Relaxed surfaces of Zr5SSb3 (P63/mcm)

Miller indices refer to the conventional cell with roughly a = 8.4 Å, c = 5.9 Å. A slab's termination, or an adsorbate's site, needn't be the most stable one. Unless it was free, the lattice is the bulk crystal's, which may come from another functional.

A (0001) slab (8 S, 24 Sb and 40 Zr atoms), relaxed in r2SCAN:
72
Lattice="8.4624 0 0 0 14.6574 0 0 0 27.1807" pbc="T T F"
S 4.176 7.333 7.563
Zr 4.267 2.434 7.784
Zr 8.429 9.78 7.783
Sb 1.632 2.933 8.766
Sb 5.99 4.449 8.766
Sb 0.752 7.246 8.767
Sb 5.834 10.299 8.779
Sb 1.744 11.788 8.775
Sb 5.207 14.58 8.755
Zr 3.234 5.506 9.182
Zr 6.237 7.399 9.204
Zr 3.098 9.073 9.203
Zr 2.318 0.071 9.32
Zr 7.317 1.931 9.342
Zr 7.418 12.67 9.359
Zr 8.451 4.885 10.442
Zr 4.246 12.222 10.442
S 0.058 0.005 10.455
Zr 4.246 2.465 10.585
Zr 8.453 9.741 10.598
S 4.183 7.319 10.709
Zr 6.395 0.002 11.978
Zr 1.091 1.837 11.966
Sb 2.499 4.42 12.027
Sb 7.564 7.286 12.034
Sb 2.562 10.266 12.034
Zr 1.095 12.817 11.967
Sb 6.792 2.963 12.074
Sb 6.751 11.712 12.075
Sb 3.458 14.642 12.066
Zr 5.245 5.473 12.216
Zr 2.055 7.349 12.198
Zr 5.292 9.152 12.22
S 0.043 14.654 13.489
Zr 4.233 2.447 13.588
Zr 8.461 4.881 13.592
Zr -0.001 9.767 13.587
Zr 4.232 12.219 13.594
S 4.188 7.333 13.692
Zr 7.449 1.856 14.964
Zr 7.402 12.834 14.961
Zr 2.177 14.637 14.983
Sb 5.129 0.043 15.147
Sb 5.902 4.365 15.106
Sb 0.773 7.345 15.114
Sb 5.943 10.274 15.106
Sb 1.669 11.72 15.147
Sb 1.732 2.908 15.154
Zr 3.14 5.492 15.214
Zr 6.299 7.327 15.203
Zr 3.137 9.169 15.214
S 0.048 0.01 16.471
Zr 8.448 4.863 16.596
Zr 4.241 12.245 16.583
Zr 4.242 2.444 16.738
S 4.173 7.324 16.726
Zr 8.448 9.764 16.739
Zr 5.377 5.398 17.839
Zr 5.275 9.316 17.822
Zr 1.913 7.258 17.86
Zr 0.998 1.823 17.999
Zr 1.133 12.913 17.977
Zr 6.457 14.587 17.977
Sb 3.479 0.082 18.414
Sb 6.703 2.88 18.415
Sb 2.6 4.395 18.415
Sb 7.486 7.406 18.426
Sb 2.487 10.198 18.406
Sb 6.86 11.687 18.402
Zr 8.427 4.895 19.397
Zr 4.265 12.206 19.398
S 0.055 14.653 19.617

A (0001) slab (4 S, 12 Sb and 20 Zr atoms), relaxed in r2SCAN with the first 18 atoms held:
36
Lattice="8.4624 0 0 -4.2312 7.3287 0 0 0 25.6581" pbc="T T F"
S 0 0 10.545
Zr 4.231 2.443 10.545
Zr 0 4.886 10.545
Sb 3.366 0 12.068
Zr 6.342 0 12.068
Zr 1.06 1.836 12.068
Sb -1.683 2.915 12.068
Sb 2.548 4.414 12.068
Zr -3.171 5.492 12.068
S 0 0 13.59
Zr 4.231 2.443 13.59
Zr 0 4.886 13.59
Zr 2.12 0 15.113
Sb 5.096 0 15.113
Zr -1.06 1.836 15.113
Sb 1.683 2.915 15.113
Sb -2.548 4.414 15.113
Zr 3.171 5.492 15.113
S 0 0 7.491
Zr 4.231 2.443 7.669
Zr 0 4.886 7.669
Sb 5.098 0 8.783
Sb 1.682 2.914 8.783
Sb -2.549 4.415 8.783
Zr 2.118 0 9.117
Zr -1.059 1.835 9.117
Zr 3.172 5.494 9.117
S 0 0 16.613
Zr 4.231 2.443 16.711
Zr 0 4.886 16.711
Zr 6.282 0 17.788
Zr 1.09 1.888 17.788
Zr -3.141 5.44 17.788
Sb 3.332 0 18.225
Sb -1.666 2.886 18.225
Sb 2.565 4.443 18.225

A (11-22) slab (10 S, 30 Sb and 50 Zr atoms), relaxed in r2SCAN:
90
Lattice="10.4262 0 0 0 14.6574 0 0 0 26.3474" pbc="T T F"
Sb 7.343 0 7.591
S 3.78 0 7.816
Sb 6.453 4.422 7.852
S 8.843 7.329 7.93
Sb 6.453 10.236 7.852
Sb 0.593 4.368 8
Sb 0.593 10.289 8
Zr 2.078 1.836 8.146
Zr 2.078 12.821 8.146
Zr 8.74 2.51 8.302
Zr 8.74 12.147 8.302
Zr 3.545 4.728 8.379
Zr 3.545 9.929 8.379
Zr 0.887 7.329 8.45
Zr 6.441 7.329 8.556
Sb 10.398 0 8.763
Zr 5.356 1.84 8.941
Zr 5.356 12.817 8.941
Sb 3.689 7.329 9.673
Zr 8.798 5.486 9.865
Zr 8.798 9.171 9.865
Zr 2.7 0 10.544
Zr 0.145 2.469 10.638
Sb 3.153 2.946 10.605
Sb 3.153 11.711 10.605
Zr 0.145 12.188 10.638
S 5.291 0 10.732
Zr 8.07 0 10.685
Zr 5.358 4.92 10.722
S 0.061 7.329 10.744
Zr 5.358 9.737 10.722
Sb 7.597 2.934 10.948
Sb 7.597 11.724 10.948
Zr 1.922 5.543 11.36
Zr 1.922 9.114 11.36
Sb 6.976 7.329 11.456
Sb 0.31 0 12.317
Zr 5.353 1.87 12.606
Zr 5.353 12.787 12.606
Sb 10.075 4.446 12.845
Sb 10.075 10.211 12.845
Zr 9.688 7.329 13.143
S 7.115 0 13.174
Zr 1.902 2.447 13.174
Zr 7.115 4.867 13.174
S 1.902 7.329 13.174
Zr 4.542 7.329 13.204
Zr 7.115 9.79 13.174
Zr 1.902 12.21 13.174
Sb 4.156 4.446 13.503
Sb 4.156 10.211 13.503
Zr 8.877 1.87 13.741
Zr 8.877 12.787 13.741
Sb 3.494 0 14.03
Sb 7.255 7.329 14.892
Zr 1.883 5.543 14.988
Zr 1.883 9.114 14.988
Sb 6.634 2.934 15.4
Sb 6.634 11.724 15.4
S 8.94 0 15.615
Zr 8.873 4.92 15.626
S 3.744 7.329 15.603
Zr 8.873 9.737 15.626
Zr 6.16 0 15.663
Zr 3.659 2.469 15.71
Sb 0.652 2.946 15.742
Sb 0.652 11.711 15.742
Zr 3.659 12.188 15.71
Zr 1.105 0 15.803
Zr 5.433 5.486 16.482
Zr 5.433 9.171 16.482
Sb 0.116 7.329 16.675
Zr 8.875 1.84 17.406
Zr 8.875 12.817 17.406
Sb 3.832 0 17.584
Zr 7.789 7.329 17.791
Zr 2.918 7.329 17.897
Zr 5.491 2.51 18.045
Zr 0.259 4.728 17.968
Zr 0.259 9.929 17.968
Zr 5.491 12.147 18.045
Zr 1.726 1.836 18.201
Zr 1.726 12.821 18.201
Sb 3.211 4.368 18.348
Sb 3.211 10.289 18.348
S 5.388 7.329 18.417
S 0.025 0 18.531
Sb 7.777 4.422 18.495
Sb 7.777 10.236 18.495
Sb 6.887 0 18.757

A (10-11) slab (12 S, 36 Sb and 60 Zr atoms), relaxed in r2SCAN:
108
Lattice="10.4262 0 0 3.5576 15.4685 0 0 0 29.0574" pbc="T T F"
S 1.882 1.078 7.237
Zr 4.321 0.754 7.941
Zr 9.921 0.874 7.969
Sb 13.372 13.432 8.049
Sb 7.482 13.36 8.138
Sb 6.63 5.715 8.213
Zr 3.733 6.07 8.482
Zr 10.431 13.952 8.485
Sb 7.098 1.425 8.6
Sb 11.098 5.747 8.604
Zr 1.897 3.103 8.955
Sb 3.839 9.007 8.997
Zr 8.986 11.072 9.108
Zr 5.228 11.646 9.092
Zr 8.793 3.879 9.158
S 10.624 9.217 9.438
Zr 5.314 15.082 9.587
Zr 12.281 11.303 9.85
Zr 5.405 3.544 9.966
Zr 8.952 7.307 10.019
S 3.532 1.566 10.059
Sb 6.982 9.496 10.349
Zr 12.314 14.833 10.622
Sb 10.369 1.835 10.66
Zr 5.394 6.953 10.689
Zr 1.887 7.748 10.857
Zr 5.435 0.151 11.105
Sb 3.142 5.046 11.128
Sb 10.103 12.862 11.111
Zr 7.116 12.454 11.276
Sb 4.135 12.984 11.422
Zr 10.614 4.687 11.465
Sb 7.643 5.174 11.578
Zr 9.676 10.04 11.978
Zr 4.542 10.061 12.01
S 12.279 10.057 12.075
Zr 2.769 2.362 12.32
S 5.42 2.398 12.286
Zr 8.03 2.398 12.374
Sb 10.107 7.247 12.868
Zr 7.117 7.787 12.928
Sb 6.677 14.986 12.853
Zr 0.156 0.046 12.997
Zr 12.316 12.436 13.286
Zr 5.366 4.717 13.436
Sb 4.163 7.437 13.359
Sb 11.175 15.185 13.398
Sb 7.282 10.652 13.665
Zr 8.87 13.219 13.737
Zr 1.916 5.472 13.797
Sb 10.766 2.936 13.914
S 3.666 10.867 14.377
Zr 5.41 12.825 14.432
Zr 12.31 8.928 14.453
Zr 5.386 1.228 14.625
Zr 8.912 5.125 14.605
S 7.131 3.186 14.681
Sb 10.456 11.118 15.143
Zr 1.926 0.834 15.321
Zr 8.88 8.581 15.26
Sb 3.514 3.401 15.393
Zr 5.43 9.336 15.622
Sb 6.633 6.616 15.699
Sb 13.605 14.336 15.66
Zr 8.906 1.617 15.772
Zr 3.679 6.266 16.129
Zr 10.64 14.007 16.06
Sb 11.115 6.807 16.19
Sb 7.677 14.536 16.205
Zr 2.766 11.655 16.684
Zr 8.027 11.691 16.737
S 5.376 11.655 16.771
Zr 6.254 3.992 17.047
S 8.943 3.996 16.982
Zr 1.12 4.013 17.079
Sb 3.153 8.879 17.479
Sb 6.662 1.069 17.635
Zr 10.608 9.366 17.592
Zr 3.681 1.599 17.782
Sb 0.693 1.191 17.946
Sb 7.654 9.007 17.93
Zr 5.361 13.902 17.953
Zr 8.909 6.305 18.201
Zr 5.402 7.1 18.369
Sb 10.854 12.218 18.398
Zr 12.466 14.688 18.435
Sb 3.814 4.557 18.708
Zr 1.844 6.746 19.038
S 7.264 12.487 18.998
Zr 5.392 10.509 19.092
Zr 8.941 2.75 19.208
Zr 9.039 14.44 19.471
S 10.598 4.836 19.619
Zr 1.81 2.981 19.95
Zr 12.43 10.174 19.899
Zr 5.568 2.407 19.965
Sb 6.958 5.046 20.06
Zr 8.899 10.95 20.102
Sb 10.124 8.306 20.454
Sb 3.698 12.628 20.457
Zr 0.365 0.101 20.572
Zr 7.063 7.983 20.575
Sb 4.166 8.338 20.845
Sb 3.314 0.693 20.919
Sb 7.85 0.621 21.009
Zr 11.301 13.179 21.088
Zr 6.475 13.299 21.117
S 8.914 12.975 21.82

A (10-12) slab (8 S, 24 Sb and 40 Zr atoms), relaxed in r2SCAN:
72
Lattice="8.4624 0 0 0 15.8723 0 0 0 26.2483" pbc="T T F"
Sb 5.148 0.638 7.523
Zr 2.263 0.666 8.07
Zr 8.404 11.479 8.146
Zr 4.174 3.423 8.206
Sb 1.69 13.704 8.352
Sb 2.492 5.819 8.495
S 8.436 1.398 8.59
Zr 7.419 14.939 8.614
Zr 5.12 7.024 8.741
S 4.18 9.292 8.695
Sb 6.741 4.578 8.853
Sb 5.858 12.435 8.867
Zr 1.106 3.493 9.675
Zr 8.394 6.8 9.833
Zr 3.151 11.435 9.785
Zr 4.221 14.762 9.807
Sb 0.807 9.603 10.063
Zr 6.357 1.843 10.168
Zr 6.303 9.785 10.286
Sb 3.405 1.793 10.49
Zr 1.035 0.051 10.848
Zr 4.252 4.653 10.847
Zr 8.445 12.544 10.775
Zr 3.168 8.033 10.928
Sb 5.92 7.068 11.535
Sb 6.727 14.967 11.457
S 8.447 2.305 11.654
S 4.24 10.261 11.767
Sb 2.537 13.575 11.939
Sb 1.681 5.631 11.972
Zr 7.39 4.63 12.411
Zr 5.275 12.586 12.51
Zr 0.028 8.053 12.609
Zr 4.236 0.089 12.716
Zr 2.129 2.898 13.099
Sb 7.572 10.843 13.058
Zr 2.102 10.881 13.149
Sb 5.122 2.935 13.19
Zr 8.457 13.689 13.532
Zr 4.203 5.725 13.639
Zr 7.419 1.193 13.738
Zr 5.303 9.148 13.838
Sb 1.694 0.204 14.31
Sb 2.55 8.147 14.277
S 8.454 3.517 14.481
S 4.247 11.474 14.594
Sb 6.774 6.711 14.713
Sb 5.967 14.683 14.792
Zr 1.063 5.745 15.32
Zr 8.442 9.125 15.401
Zr 3.196 13.727 15.4
Zr 4.249 1.235 15.473
Sb 0.826 11.985 15.758
Zr 6.39 3.994 15.962
Zr 6.337 11.936 16.08
Sb 3.424 4.176 16.185
Zr 4.3 6.978 16.415
Zr 0.011 14.889 16.441
Zr 1.08 2.344 16.463
Zr 3.125 10.286 16.573
Sb 6.836 1.344 17.381
Sb 5.953 9.201 17.396
Zr 7.574 6.754 17.507
S 0.051 4.487 17.553
Zr 5.275 14.712 17.635
S 4.258 12.381 17.659
Sb 1.739 7.959 17.753
Sb 2.541 0.075 17.896
Zr 0.057 10.355 18.043
Zr 4.289 2.299 18.102
Zr 1.968 13.112 18.178
Sb 7.545 13.14 18.725

A (21-32) slab (10 S, 30 Sb and 50 Zr atoms), relaxed in r2SCAN:
90
Lattice="10.4262 0 0 3.3109 17.68 0 0 0 24.5623" pbc="T T F"
S 6.75 2.989 7.642
Sb 2.073 7.787 7.578
Sb 4.914 11.208 7.625
Zr 4.976 8.283 7.731
Zr 7.009 16.888 7.843
Sb 8.002 7.944 7.941
Sb 9.345 15.173 7.938
Zr 6.574 0.451 8.086
S 8.594 11.561 8.057
Zr 6.868 13.445 8.08
Zr 4.202 2.532 8.301
Sb 4.578 15.456 8.489
Zr 9.136 3.017 8.552
Sb 12.081 12.046 8.71
Zr 6.82 5.387 8.865
Zr 10.297 6.234 8.908
Zr 10.177 9.808 8.929
Zr 12.062 14.969 8.945
Sb 1.528 3.678 9.021
Sb 9.129 0.242 9.352
Zr 1.654 0.732 9.53
Zr 3.288 9.643 9.638
Zr 6.851 10.371 9.702
Zr 3.241 6.083 9.793
S 5.005 4.129 10.091
Sb 4.554 0.465 10.214
Zr 4.102 12.982 10.222
Zr 9.425 12.961 10.171
S 6.828 12.904 10.432
Zr 6.885 2.294 10.524
Sb 5.524 7.819 10.548
Zr 6.614 15.534 10.817
Zr 10.152 16.355 10.82
Sb 8.777 4.639 10.894
Zr 8.526 7.619 10.94
Sb 11.479 8.113 10.956
Zr 10.32 2.163 11.484
Zr 11.939 11.012 11.547
Zr 3.183 16.276 11.601
Zr 3.276 2.962 11.676
Sb 11.758 13.987 11.72
Sb 8.977 10.454 11.834
Zr 5.954 5.429 12.134
Sb 4.53 10.714 12.09
S 3.311 5.528 12.281
S 4.966 14.368 12.281
Zr 11.094 5.628 12.428
Sb 2.092 0.343 12.473
Sb 8.071 0.602 12.728
Sb 8.601 14.75 12.842
Zr 3.346 8.095 12.887
Zr 5.109 0.044 13.016
Zr 6.75 12.461 12.961
Zr 6.728 8.894 13.078
Sb 5.569 2.944 13.606
Zr 8.522 3.437 13.622
Sb 8.271 6.418 13.668
Zr 10.207 12.382 13.742
Zr 3.319 13.203 13.745
Sb 1.098 3.237 14.015
Zr 10.163 8.763 14.038
S 3.105 15.832 14.13
Sb 2.068 10.591 14.348
Zr 5.831 15.755 14.34
Zr 10.934 15.776 14.391
S 1.617 6.928 14.472
Zr 3.381 4.974 14.769
Zr 10.197 0.686 14.86
Zr 3.334 1.414 14.924
Zr 4.968 10.325 15.032
Sb 7.919 10.815 15.21
Sb 5.094 7.379 15.541
Zr 6.872 1.249 15.633
Zr 8.297 13.768 15.618
Zr 6.751 4.823 15.654
Zr 10.228 5.67 15.697
Sb 8.278 16.691 15.852
Zr 7.912 8.04 16.011
Sb 5.354 13.281 16.073
Zr 2.42 8.525 16.261
Zr 10.474 10.606 16.476
Zr 3.065 15.292 16.482
S 11.765 17.175 16.506
Sb 9.046 3.113 16.621
Sb 11.014 13.564 16.624
Zr 2.924 11.849 16.719
Zr 1.646 2.774 16.831
S 10.298 8.068 16.921
Sb 5.019 17.528 16.938
Sb 4.549 3.27 16.984

A (0001) slab (8 S, 24 Sb and 40 Zr atoms), relaxed in RPBE:
72
Lattice="8.5185 0 0 0 14.7545 0 0 0 27.3134" pbc="T T F"
S 4.203 7.38 7.566
Zr 4.293 2.447 7.793
Zr 8.486 9.846 7.789
Sb 1.636 2.963 8.772
Sb 6.039 4.477 8.763
Sb 0.749 7.286 8.758
Sb 5.867 10.376 8.771
Sb 1.769 11.863 8.777
Sb 5.235 14.666 8.759
Zr 3.262 5.552 9.208
Zr 6.264 7.45 9.231
Zr 3.121 9.12 9.229
Zr 2.326 0.077 9.347
Zr 7.363 1.934 9.369
Zr 7.477 12.755 9.383
S 0.059 0.003 10.494
Zr 8.505 4.921 10.479
Zr 4.276 12.299 10.479
Zr 4.275 2.481 10.613
Zr 8.505 9.807 10.622
S 4.209 7.368 10.748
Zr 6.453 0.006 12.022
Zr 1.096 1.834 12.013
Zr 1.092 12.914 12.016
Sb 6.834 2.989 12.12
Sb 2.513 4.444 12.073
Sb 7.62 7.336 12.076
Sb 2.574 10.338 12.079
Sb 6.793 11.785 12.121
Sb 3.489 14.738 12.115
Zr 5.273 5.519 12.273
Zr 2.08 7.398 12.258
Zr 5.32 9.202 12.279
Zr 4.261 2.465 13.649
Zr -0.001 9.832 13.649
S 0.044 14.753 13.558
Zr 8.517 4.913 13.664
Zr 4.26 12.3 13.664
S 4.215 7.379 13.755
Zr 7.505 1.858 15.04
Zr 7.458 12.93 15.034
Zr 2.179 14.733 15.055
Sb 5.158 0.041 15.237
Sb 1.746 2.933 15.24
Sb 5.943 4.388 15.193
Sb 0.771 7.394 15.199
Sb 5.985 10.347 15.193
Sb 1.685 11.794 15.234
Zr 3.163 5.543 15.3
Zr 6.325 7.372 15.291
Zr 3.167 9.218 15.297
S 0.051 0.01 16.566
Zr 8.503 4.897 16.701
Zr 4.272 12.325 16.691
Zr 4.273 2.457 16.835
S 4.201 7.374 16.82
Zr 8.501 9.833 16.834
Zr 5.415 5.443 17.944
Zr 5.3 9.377 17.93
Zr 1.933 7.3 17.966
Zr 0.998 1.826 18.105
Zr 1.139 13.012 18.084
Zr 6.513 14.682 18.083
Sb 2.623 4.415 18.541
Sb 2.49 10.269 18.537
Sb 6.911 11.756 18.542
Sb 3.511 0.091 18.555
Sb 6.739 2.901 18.551
Sb 7.543 7.466 18.554
Zr 8.485 4.93 19.52
Zr 4.292 12.285 19.524
S 0.057 14.752 19.748

A (0001) slab with CO added as an adsorbate (1 C, 1 O, 8 S, 24 Sb and 40 Zr atoms), relaxed in RPBE with the first 39 atoms held:
74
Lattice="8.5185 0 0 0 14.7545 0 0 0 27.3134" pbc="T T F"
S 4.203 7.38 6.316
Zr 4.293 2.447 6.543
Zr 8.486 9.846 6.539
Sb 1.636 2.963 7.522
Sb 6.039 4.477 7.513
Sb 0.749 7.286 7.508
Sb 5.867 10.376 7.521
Sb 1.769 11.863 7.527
Sb 5.235 14.666 7.509
Zr 3.262 5.552 7.958
Zr 6.264 7.45 7.981
Zr 3.121 9.12 7.979
Zr 2.326 0.077 8.097
Zr 7.363 1.934 8.119
Zr 7.477 12.755 8.133
S 0.059 0.003 9.244
Zr 8.505 4.921 9.229
Zr 4.276 12.299 9.229
Zr 4.275 2.481 9.363
Zr 8.505 9.807 9.372
S 4.209 7.368 9.498
Zr 6.453 0.006 10.772
Zr 1.096 1.834 10.763
Sb 2.513 4.444 10.823
Sb 7.62 7.336 10.826
Sb 2.574 10.338 10.829
Zr 1.092 12.914 10.766
Sb 6.834 2.989 10.87
Sb 6.793 11.785 10.871
Sb 3.489 14.738 10.865
Zr 5.273 5.519 11.023
Zr 2.08 7.398 11.008
Zr 5.32 9.202 11.029
S 0.044 14.753 12.308
Zr 4.261 2.465 12.399
Zr 8.517 4.913 12.414
Zr -0.001 9.832 12.399
Zr 4.26 12.3 12.414
S 4.215 7.379 12.505
Zr 7.499 1.856 13.78
Zr 7.46 12.927 13.785
Zr 2.179 14.732 13.807
Sb 5.934 4.391 13.922
Sb 5.974 10.355 13.926
Sb 5.163 0.026 13.971
Sb 1.742 2.923 13.975
Sb 0.78 7.396 13.981
Zr 3.151 9.232 14.008
Sb 1.681 11.806 13.958
Zr 3.138 5.548 14.07
Zr 6.327 7.376 14.057
S 0.033 0.02 15.311
Zr 8.493 4.898 15.431
Zr 4.255 12.332 15.437
Zr 4.309 2.413 15.562
S 4.126 7.398 15.61
Zr 8.484 9.866 15.569
Zr 5.272 9.419 16.641
Zr 5.354 5.416 16.65
Zr 1.129 13.019 16.818
Zr 6.513 14.704 16.841
Zr 0.998 1.795 16.862
Zr 1.893 7.22 16.965
Sb 2.621 4.307 17.124
Sb 7.453 7.44 17.097
Sb 3.514 0.084 17.313
Sb 6.794 2.956 17.306
Sb 2.459 10.297 17.263
Sb 6.895 11.775 17.284
Zr 4.278 12.278 18.28
Zr 0.069 5.07 18.38
S 0.05 14.732 18.5
C 1.633 6.654 19.015
O 1.222 6.093 20.047

A (11-22) slab with CO added as an adsorbate (1 C, 1 O, 8 S, 24 Sb and 40 Zr atoms), relaxed in RPBE with the first 36 atoms held:
74
Lattice="10.5105 0 0 0 14.7545 0 0 0 23.9692" pbc="T T F"
Sb 7.413 0 6.307
S 3.797 0 6.532
Sb 6.51 4.473 6.593
Sb 6.51 10.282 6.593
Zr 2.087 1.859 6.85
Sb 0.578 4.406 6.769
S 8.954 7.377 6.813
Sb 0.578 10.348 6.769
Zr 2.087 12.896 6.85
Zr 8.789 2.542 7.072
Zr 3.561 4.773 7.15
Zr 3.561 9.982 7.15
Zr 8.789 12.213 7.072
Zr 0.937 7.377 7.286
Zr 6.544 7.377 7.419
Sb 10.482 0 7.485
Zr 5.394 1.865 7.659
Zr 5.394 12.889 7.659
Sb 3.747 7.377 8.471
Zr 8.927 5.53 8.762
Zr 8.927 9.225 8.762
Zr 2.744 0 9.242
Sb 3.155 2.955 9.342
Sb 3.155 11.799 9.342
S 5.363 0 9.41
Zr 8.149 0 9.435
Zr 0.156 2.503 9.414
Zr 0.156 12.252 9.414
Zr 5.454 4.949 9.487
Zr 5.454 9.805 9.487
S 0.132 7.377 9.607
Sb 7.676 2.949 9.771
Sb 7.676 11.806 9.771
Zr 2.012 5.583 10.224
Zr 2.012 9.171 10.224
Sb 7.05 7.377 10.398
Sb 0.289 0.005 11.059
Zr 5.416 1.812 11.293
Zr 5.394 12.937 11.293
Sb 10.175 4.437 11.662
Sb 10.183 10.311 11.664
S 7.223 14.749 11.923
Zr 1.887 2.448 11.965
Zr 7.201 4.899 12.023
Zr 9.738 7.371 12.041
Zr 7.218 9.856 12.032
Zr 1.878 12.297 11.958
S 2.007 7.375 12.057
Sb 4.194 4.381 12.192
Zr 4.631 7.366 12.246
Sb 4.207 10.346 12.157
Sb 3.451 14.743 12.592
Zr 8.976 1.852 12.706
Zr 8.989 12.908 12.696
Zr 1.953 5.549 13.82
Zr 1.973 9.216 13.822
Sb 7.402 7.397 13.985
Zr 0.858 0.024 14.076
Zr 3.836 12.317 14.344
Zr 6.202 14.744 14.269
Zr 9.051 4.86 14.36
Zr 9.127 9.908 14.376
Zr 3.778 2.243 14.461
Sb 6.764 2.986 14.502
Zr 5.311 5.545 14.62
Zr 5.286 9.247 14.635
Sb 6.849 11.731 14.55
S 8.889 14.751 14.659
Sb 0.813 2.93 14.822
Sb 0.878 11.857 14.84
S 3.576 7.376 14.941
Sb 10.469 7.373 15.182
C 4.149 0.391 15.359
O 4.608 13.957 15.72

A (11-22) slab with CO added as an adsorbate (1 C, 1 O, 8 S, 24 Sb and 40 Zr atoms), relaxed in RPBE with the first 36 atoms held:
74
Lattice="10.5105 0 0 0 14.7545 0 0 0 23.9692" pbc="T T F"
Sb 7.413 0 6.307
S 3.797 0 6.532
Sb 6.51 4.473 6.593
Sb 6.51 10.282 6.593
Zr 2.087 1.859 6.85
Sb 0.578 4.406 6.769
S 8.954 7.377 6.813
Sb 0.578 10.348 6.769
Zr 2.087 12.896 6.85
Zr 8.789 2.542 7.072
Zr 3.561 4.773 7.15
Zr 3.561 9.982 7.15
Zr 8.789 12.213 7.072
Zr 0.937 7.377 7.286
Zr 6.544 7.377 7.419
Sb 10.482 0 7.485
Zr 5.394 1.865 7.659
Zr 5.394 12.889 7.659
Sb 3.747 7.377 8.471
Zr 8.927 5.53 8.762
Zr 8.927 9.225 8.762
Zr 2.744 0 9.242
Sb 3.155 2.955 9.342
Sb 3.155 11.799 9.342
S 5.363 0 9.41
Zr 8.149 0 9.435
Zr 0.156 2.503 9.414
Zr 0.156 12.252 9.414
Zr 5.454 4.949 9.487
Zr 5.454 9.805 9.487
S 0.132 7.377 9.607
Sb 7.676 2.949 9.771
Sb 7.676 11.806 9.771
Zr 2.012 5.583 10.224
Zr 2.012 9.171 10.224
Sb 7.05 7.377 10.398
Sb 0.281 0.005 11.073
Zr 5.447 1.813 11.319
Zr 5.437 12.932 11.293
Sb 10.153 4.45 11.646
Sb 10.173 10.305 11.659
S 7.272 14.728 11.907
Zr 1.869 2.458 11.984
Zr 7.176 4.899 12.017
Zr 9.725 7.376 12.046
Zr 7.206 9.866 12.029
Zr 1.871 12.291 11.963
S 2.008 7.377 12.052
Sb 4.177 4.373 12.199
Zr 4.63 7.373 12.24
Sb 4.197 10.356 12.163
Sb 3.447 14.737 12.419
Zr 8.967 1.865 12.71
Zr 9.018 12.894 12.726
Zr 1.949 5.566 13.82
Zr 1.956 9.213 13.813
Sb 7.383 7.404 13.987
Zr 1.024 0.053 14.206
Zr 6.021 14.747 14.212
Zr 9.006 4.881 14.346
Zr 3.834 12.393 14.29
Zr 3.714 2.235 14.421
Zr 9.095 9.934 14.373
Sb 6.709 2.962 14.464
Sb 6.794 11.784 14.545
S 9.022 0.011 14.622
Zr 5.287 5.536 14.634
Zr 5.292 9.257 14.638
Sb 0.735 2.991 14.803
Sb 0.87 11.857 14.842
S 3.577 7.396 14.924
C 4.121 0.015 15.146
Sb 10.453 7.389 15.181
O 2.898 0.472 15.527

A (11-22) slab (8 S, 24 Sb and 40 Zr atoms), relaxed in RPBE with the first 36 atoms held:
72
Lattice="10.5105 0 0 0 14.7545 0 0 0 23.9692" pbc="T T F"
Sb 7.413 0 6.307
S 3.797 0 6.532
Sb 6.51 4.473 6.593
Sb 6.51 10.282 6.593
Zr 2.087 1.859 6.85
Sb 0.578 4.406 6.769
S 8.954 7.377 6.813
Sb 0.578 10.348 6.769
Zr 2.087 12.896 6.85
Zr 8.789 2.542 7.072
Zr 3.561 4.773 7.15
Zr 3.561 9.982 7.15
Zr 8.789 12.213 7.072
Zr 0.937 7.377 7.286
Zr 6.544 7.377 7.419
Sb 10.482 0 7.485
Zr 5.394 1.865 7.659
Zr 5.394 12.889 7.659
Sb 3.747 7.377 8.471
Zr 8.927 5.53 8.762
Zr 8.927 9.225 8.762
Zr 2.744 0 9.242
Sb 3.155 2.955 9.342
Sb 3.155 11.799 9.342
S 5.363 0 9.41
Zr 8.149 0 9.435
Zr 0.156 2.503 9.414
Zr 0.156 12.252 9.414
Zr 5.454 4.949 9.487
Zr 5.454 9.805 9.487
S 0.132 7.377 9.607
Sb 7.676 2.949 9.771
Sb 7.676 11.806 9.771
Zr 2.012 5.583 10.224
Zr 2.012 9.171 10.224
Sb 7.05 7.377 10.398
Sb 0.318 0 11.072
Zr 5.355 1.795 11.246
Zr 5.355 12.961 11.245
Sb 10.203 4.428 11.699
Sb 10.203 10.326 11.698
S 7.236 0.001 11.861
Zr 1.914 2.425 11.981
Zr 9.727 7.377 12.032
Zr 1.914 12.329 11.981
Sb 4.211 4.423 12.127
Zr 7.212 4.873 12.055
S 2.004 7.378 12.059
Zr 7.212 9.881 12.055
Sb 4.212 10.333 12.127
Zr 4.624 7.378 12.221
Zr 8.952 1.847 12.708
Zr 8.952 12.907 12.708
Sb 3.621 -0.001 13
Zr 1.974 5.513 13.809
Zr 1.973 9.243 13.808
Sb 7.397 7.377 13.983
Zr 0.825 0 14.053
Zr 6.434 0.001 14.183
Zr 3.809 2.604 14.318
Zr 3.809 12.149 14.319
Zr 9.089 4.836 14.398
Zr 9.088 9.918 14.397
Zr 5.281 5.52 14.619
Zr 5.282 9.236 14.617
S 8.926 0 14.656
Sb 6.789 2.973 14.698
Sb 6.791 11.783 14.703
Sb 0.86 2.905 14.875
S 3.572 7.378 14.931
Sb 0.858 11.851 14.875
Sb 10.465 7.378 15.163
